Relaxed point defects in SbAlO4 (P2/c)

Each is one defect in a periodic cell, named by the atoms that it adds and removes. Nearby atoms may have rearranged, and its site needn't be the most stable one. Unless it was free, the lattice is the bulk crystal's, which may come from another functional.

One interstitial H atom (Al16HO64Sb16, charge +1), loosely relaxed in r2SCAN:
97
Lattice="8.9251 -5.4529 -0.0063 -8.9251 -5.4529 0.0063 -0.0429 -5.4529 -9.8559" pbc="T T T"
O -1.273 -14.219 -9.492
O -5.744 -8.76 -9.5
O -1.289 -8.76 -9.507
O 3.181 -8.761 -9.504
O -5.561 -11.545 -9.427
O -1.101 -11.542 -9.421
O 3.361 -11.533 -9.44
O -1.099 -6.088 -9.414
Sb -0.028 -15.421 -8.625
Al -2.267 -12.833 -8.626
Al 2.193 -12.814 -8.647
Sb -4.506 -9.969 -8.64
Sb -0.047 -9.959 -8.627
Sb 4.425 -9.965 -8.641
Al -2.291 -7.382 -8.642
Al 2.193 -7.382 -8.635
O 1.206 -14.206 -7.756
O -3.44 -11.539 -7.833
O 1.018 -11.533 -7.834
O 5.494 -11.53 -7.835
O -3.279 -8.765 -7.758
O 1.19 -8.753 -7.75
O 5.669 -8.767 -7.758
O 1.023 -6.093 -7.815
O -5.712 -7.566 -7.056
O -1.294 -7.623 -7.054
O -1.271 -13.054 -7.03
O -5.547 -10.261 -6.965
O -1.097 -10.275 -6.964
O 3.384 -10.265 -6.97
O 3.189 -7.595 -7.035
O -1.024 -4.811 -6.916
Sb -0.03 -11.84 -6.172
Al -2.278 -8.996 -6.168
Al 2.204 -8.995 -6.168
Al 6.665 -8.983 -6.169
Al -6.676 -8.898 -6.207
Sb -0.058 -6.455 -6.193
Sb -4.476 -6.374 -6.161
Sb 4.441 -6.394 -6.193
O -3.459 -10.285 -5.351
O 1.025 -10.275 -5.361
O 5.503 -10.266 -5.363
O 1.211 -13.058 -5.305
O -3.251 -7.599 -5.291
O 1.202 -7.603 -5.288
O 5.654 -7.596 -5.288
O 1.192 -4.883 -5.316
H 2.126 -5.414 -4.948
O -1.262 -8.762 -4.578
O 3.202 -8.755 -4.571
O -5.714 -8.749 -4.579
O 3.239 -6.026 -4.552
O -1.235 -3.315 -4.582
O -1.089 -11.547 -4.508
O -5.539 -6.083 -4.504
O -1.054 -6.077 -4.516
Sb -0.035 -9.985 -3.701
Sb 4.441 -9.972 -3.7
Sb -4.472 -9.927 -3.68
Al -6.719 -7.367 -3.698
Al -2.246 -7.376 -3.697
Al 2.18 -7.446 -3.665
Al 6.671 -7.374 -3.707
Sb -0.044 -4.519 -3.658
O 1.028 -11.55 -2.901
O -3.419 -6.089 -2.902
O 1.027 -6.098 -2.898
O 5.446 -6.098 -2.945
O -3.231 -8.75 -2.817
O 1.205 -8.787 -2.815
O 5.686 -8.763 -2.842
O 1.219 -3.317 -2.838
O -5.71 -7.607 -2.113
O -1.242 -7.602 -2.108
O 3.208 -7.608 -2.114
O 3.384 -4.818 -2.051
O -1.255 -2.149 -2.113
O -1.082 -10.284 -2.035
O -5.531 -4.828 -2.034
O -1.086 -4.831 -2.022
Al -2.232 -8.984 -1.226
Al 2.222 -9.002 -1.228
Sb -4.469 -6.403 -1.238
Sb -0.012 -6.404 -1.221
Sb 4.441 -6.391 -1.246
Al -2.254 -3.53 -1.235
Al 2.217 -3.529 -1.235
Sb -0.016 -0.945 -1.231
O 5.51 -4.823 -0.454
O 1.05 -10.282 -0.432
O -3.229 -7.604 -0.359
O 1.232 -7.607 -0.365
O 5.682 -7.597 -0.38
O -3.415 -4.825 -0.442
O 1.041 -4.821 -0.44
O 1.226 -2.15 -0.366

One interstitial H atom (Al16HO64Sb16, charge -1), loosely relaxed in r2SCAN:
97
Lattice="8.9251 -5.4529 -0.0063 -8.9251 -5.4529 0.0063 -0.0429 -5.4529 -9.8559" pbc="T T T"
O -1.275 -14.195 -9.497
O 3.155 -14.204 -9.497
O -1.295 -8.774 -9.535
O 3.181 -8.756 -9.486
O -5.583 -11.538 -9.409
O -1.101 -11.518 -9.419
O 3.365 -11.53 -9.414
O -1.124 -6.084 -9.439
Al -2.298 -7.399 -8.655
Sb -0.055 -15.421 -8.578
Al -2.267 -12.807 -8.633
Al 2.17 -12.819 -8.617
Sb -4.55 -9.972 -8.616
Sb 4.432 -9.953 -8.62
Sb -0.054 -9.932 -8.613
Al 2.178 -7.363 -8.619
O 1.058 -6.065 -7.915
O -3.455 -11.524 -7.826
O 1.025 -11.51 -7.822
O 5.471 -11.537 -7.832
O -3.347 -8.764 -7.767
O 5.63 -8.712 -7.761
O 1.195 -14.18 -7.739
O 1.204 -8.75 -7.725
O -1.335 -7.764 -7.194
O -1.277 -12.984 -7.043
O -5.742 -7.586 -7.018
O 3.209 -7.602 -7.038
O -1.16 -4.702 -7.018
O -5.571 -10.269 -6.932
O -1.089 -10.284 -6.949
O 3.406 -10.267 -6.936
Sb -0.018 -11.83 -6.155
Al -2.274 -8.977 -6.198
Al 6.697 -8.915 -6.215
Sb 0.002 -6.58 -6.193
Sb -4.483 -6.408 -6.158
Sb 4.427 -6.384 -6.169
Al -6.744 -8.961 -6.124
Al 2.26 -9.001 -6.125
O -3.431 -10.257 -5.356
O 1.045 -10.284 -5.353
O 1.232 -12.996 -5.268
O 5.559 -10.289 -5.344
O -3.225 -7.581 -5.279
O 5.685 -7.575 -5.299
O 1.105 -4.698 -5.271
O 1.369 -7.74 -5.204
H -2.097 -5.445 -4.727
O -1.24 -8.721 -4.569
O 7.675 -8.722 -4.583
O -1.073 -11.511 -4.489
O 3.31 -8.786 -4.54
O -5.674 -8.71 -4.548
O -5.515 -6.08 -4.485
O 3.406 -6.086 -4.483
O -1.37 -5.914 -4.223
Sb -4.489 -9.966 -3.691
Sb 4.47 -9.991 -3.651
Sb -0.003 -9.941 -3.695
Al -6.703 -7.359 -3.67
Al 2.247 -7.402 -3.684
Al 6.687 -7.363 -3.703
Sb 0.023 -4.469 -3.711
Al -2.277 -7.431 -3.625
O 1.046 -11.524 -2.886
O 0.992 -6.108 -2.928
O 5.5 -6.085 -2.894
O -3.242 -8.784 -2.796
O 1.24 -8.768 -2.796
O 5.716 -8.773 -2.821
O -3.457 -6.119 -2.844
O 1.236 -3.274 -2.79
O -5.707 -7.593 -2.077
O -1.247 -7.599 -2.076
O 3.219 -7.593 -2.091
O -1.245 -2.119 -2.107
O -1.068 -10.259 -2.04
O -5.538 -4.818 -2
O -1.01 -4.757 -1.992
O 3.385 -4.816 -2.029
Al -2.22 -8.985 -1.202
Al 2.203 -8.979 -1.213
Sb -4.487 -6.393 -1.189
Sb -0.014 -6.363 -1.229
Sb 4.449 -6.38 -1.228
Al -2.229 -3.53 -1.236
Al 2.217 -3.515 -1.216
Sb -0.009 -0.92 -1.216
O 1.025 -10.243 -0.431
O 1.227 -7.567 -0.361
O 5.677 -7.601 -0.38
O -3.43 -4.816 -0.421
O 1.068 -4.81 -0.41
O 5.511 -4.814 -0.431
O 1.225 -2.143 -0.354
O -3.236 -7.597 -0.348

One interstitial H atom (Al16HO64Sb16, atomic moments summing to 0.9 μB), relaxed in r2SCAN:
97
Lattice="8.9251 -5.4529 -0.0063 -8.9251 -5.4529 0.0063 -0.0429 -5.4529 -9.8559" pbc="T T T"
O -1.266 -14.204 -9.498
O -5.738 -8.755 -9.505
O -1.277 -8.747 -9.512
O 3.199 -8.745 -9.504
O -5.56 -11.533 -9.442
O -1.088 -11.524 -9.432
O 3.351 -11.527 -9.385
O -1.097 -6.085 -9.435
Sb -0.039 -15.422 -8.639
Al -2.263 -12.81 -8.63
Al 2.183 -12.819 -8.634
Sb -4.502 -9.964 -8.633
Sb -0.034 -9.946 -8.637
Sb 4.43 -9.949 -8.622
Al -2.277 -7.371 -8.636
Al 2.21 -7.369 -8.632
O -3.442 -11.536 -7.851
O 1.187 -14.204 -7.781
O 1.016 -11.522 -7.841
O 5.486 -11.532 -7.835
O 5.676 -8.755 -7.766
O -3.268 -8.745 -7.769
O 1.206 -8.745 -7.762
O 1.025 -6.083 -7.845
O -5.742 -7.582 -7.059
O -1.273 -13.041 -7.049
O -5.558 -10.263 -6.97
O -1.091 -10.252 -6.981
O 3.38 -10.261 -6.964
O -1.275 -7.589 -7.04
O 3.209 -7.591 -7.044
O -1.077 -4.819 -6.973
Sb -0.049 -11.817 -6.187
Al -6.757 -8.957 -6.204
Al -2.266 -8.981 -6.176
Al 2.211 -8.977 -6.171
Al 6.672 -8.99 -6.186
Sb -4.497 -6.397 -6.17
Sb -0.018 -6.396 -6.18
Sb 4.457 -6.379 -6.173
O -3.404 -10.277 -5.426
O 1.019 -10.261 -5.372
O 5.503 -10.285 -5.381
O 1.055 -4.831 -5.381
O 1.16 -13.027 -5.323
O -3.268 -7.611 -5.272
O 1.211 -7.603 -5.302
O 5.697 -7.614 -5.297
O -5.804 -8.638 -4.668
O -1.254 -8.752 -4.58
O 3.204 -8.782 -4.575
O -1.215 -3.34 -4.602
O -1.079 -11.542 -4.499
O 3.45 -6.186 -4.476
O -5.545 -6.069 -4.507
O -1.056 -6.088 -4.509
Sb -0.028 -9.962 -3.705
Sb 4.455 -9.978 -3.715
Sb -4.507 -9.72 -3.728
Al 6.778 -7.459 -3.734
Al -2.204 -7.351 -3.687
Al 2.204 -7.4 -3.712
Al -6.754 -7.337 -3.726
Sb 0.019 -4.532 -3.708
H 4.698 -6.595 -3.54
O 1.036 -11.532 -2.905
O 5.729 -8.81 -2.858
O 5.461 -6.29 -2.946
O -3.408 -6.08 -2.905
O 1.067 -6.091 -2.909
O 1.222 -8.77 -2.831
O -3.156 -8.665 -2.761
O 1.238 -3.304 -2.843
O -5.685 -7.613 -2.142
O -1.189 -7.584 -2.098
O 3.232 -7.615 -2.116
O -1.221 -2.162 -2.114
O -1.088 -10.291 -2.045
O -5.522 -4.828 -2.041
O -1.039 -4.817 -2.045
O 3.375 -4.845 -1.976
Al -2.207 -8.957 -1.217
Al 2.234 -8.989 -1.244
Sb -4.456 -6.395 -1.243
Sb 0.021 -6.374 -1.23
Sb 4.407 -6.379 -1.185
Al -2.237 -3.536 -1.242
Al 2.239 -3.529 -1.24
Sb -0.002 -0.941 -1.238
O 1.047 -10.267 -0.45
O -3.215 -7.584 -0.351
O 1.254 -7.589 -0.371
O 5.694 -7.585 -0.382
O -3.406 -4.813 -0.443
O 1.063 -4.802 -0.437
O 5.521 -4.822 -0.445
O 1.25 -2.138 -0.377
